Relaxed structures from a DFT study of the aqueous cleavage of the Si-Si bond of Si(SiH3)(OH)2-SiH3 (a cluster model of silicon) by HO2⁻ (keeping its O-O bond); 3 further explicit waters

They can include metastable forms and fragments. Learned potentials proposed many of the starting structures.

The reactants' complex (15 H, 7 O and 3 Si atoms, charge -1, singlet), relaxed in B3LYP-D4 in a continuum of water:
25
pbc="F F F"
O 0.477 -0.774 0.205
Si 0.321 0.232 -1.047
O 1.405 1.508 -0.933
Si -1.856 1.168 -1.115
Si 0.818 -0.806 -3.112
O 1.977 0.235 2.087
O 1.702 1.632 1.844
O -1.485 -0.751 1.964
O 1.148 -3.309 -0.233
O -0.78 1.724 2.841
H 0.369 -3.711 -0.646
H 1.574 1.764 0.004
H -2.129 2.018 0.08
H -2.921 0.126 -1.17
H -2.039 2.036 -2.315
H 2.201 -1.364 -3.139
H 0.7 0.144 -4.255
H -0.123 -1.93 -3.378
H 0.788 1.747 2.239
H -0.742 -0.83 1.29
H -1.312 -1.444 2.619
H 1.433 -0.222 1.359
H 0.885 -2.358 -0.072
H -1.096 0.822 2.569
H -1.316 2.339 2.316

The products' complex (15 H, 7 O and 3 Si atoms, charge -1, singlet), relaxed in B3LYP-D4 in a continuum of water:
25
pbc="F F F"
O -0.5 -1.195 -0.852
Si -0.141 -0.874 0.724
O 0.905 0.294 0.99
Si -2.17 -0.606 1.876
Si -2.187 1.608 -1.848
O 0.516 -2.399 1.187
O 0.874 -2.403 2.599
O 1.998 1.624 -0.977
O 1.295 -0.339 -2.708
O 2.932 -0.661 2.353
H 0.151 -0.923 -1.552
H 1.734 -1.898 2.599
H -3.207 -1.579 1.43
H -2.729 0.759 1.673
H -1.994 -0.792 3.344
H -3.134 0.59 -1.335
H -1.46 1.077 -3.025
H -2.953 2.813 -2.259
H -1.226 1.987 -0.788
H 1.558 1.146 -0.202
H 1.477 2.43 -1.106
H 1.588 0.451 -2.182
H 0.807 0.026 -3.462
H 3.628 -0.936 1.738
H 2.236 -0.201 1.785

An intermediate (15 H, 7 O and 3 Si atoms, charge -1, singlet), relaxed in B3LYP-D4 in a continuum of water:
25
pbc="F F F"
O 2.39 -1.039 -1.154
Si 0.731 -0.703 -1.039
O 0.268 0.887 -1.356
Si 0.45 -1.289 -3.401
Si -0.916 -2.33 -0.413
O 0.836 -0.471 0.783
O 1.893 0.446 1.27
O 0.416 2.69 0.792
O -1.204 -0.102 2.513
O -1.583 2.572 2.605
H 2.866 -0.882 -0.323
H 0.229 1.508 -0.597
H 1.134 -0.37 -4.373
H -0.979 -1.303 -3.867
H 0.955 -2.653 -3.775
H -0.763 -3.522 -1.303
H -2.277 -1.79 -0.72
H -0.993 -2.873 0.976
H 1.456 1.33 1.182
H 0.785 3.579 0.675
H -0.331 2.773 1.441
H -1.511 1.581 2.631
H -0.452 -0.258 1.88
H -0.938 -0.536 3.337
H -2.46 2.754 2.235

An intermediate (15 H, 7 O and 3 Si atoms, charge -1, singlet), relaxed in B3LYP-D4 in a continuum of water:
25
pbc="F F F"
O 1.37 1.112 0.733
Si 0.032 0.169 0.712
O -1.005 0.64 -0.465
Si -0.901 0.13 2.858
Si -4.076 0.151 0.329
O 1.474 -1.95 1.052
O 0.44 -1.393 0.191
O 3.548 -1.407 -0.537
O 2.632 0.93 -1.667
O 0.234 0.804 -2.934
H 1.906 1.157 -0.1
H -2.021 0.489 -0.276
H -1.552 1.43 3.162
H -1.917 -0.949 2.951
H 0.151 -0.119 3.88
H -4.507 -1.265 0.695
H -5.25 0.49 -0.584
H -4.59 0.846 1.585
H 2.29 -1.794 0.489
H 3.272 -0.596 -1.027
H 3.671 -2.086 -1.218
H 3.208 1.615 -2.038
H 1.826 0.893 -2.248
H 0.087 -0.021 -3.421
H -0.32 0.724 -2.121

A reactant or product on its own (6 H, 4 O and 2 Si atoms, singlet), relaxed in B3LYP-D4 in a continuum of water:
12
pbc="F F F"
O -2.307 -1.153 0.804
O -1.049 -1.136 0.067
Si -0.183 0.286 0.329
O -1.042 1.614 -0.103
O 0.049 0.559 1.928
Si 1.755 -0.109 -0.932
H -2.956 -1.137 0.076
H -1.288 1.731 -1.034
H 0.516 -0.107 2.456
H 1.399 -0.287 -2.362
H 2.655 1.064 -0.792
H 2.449 -1.324 -0.438
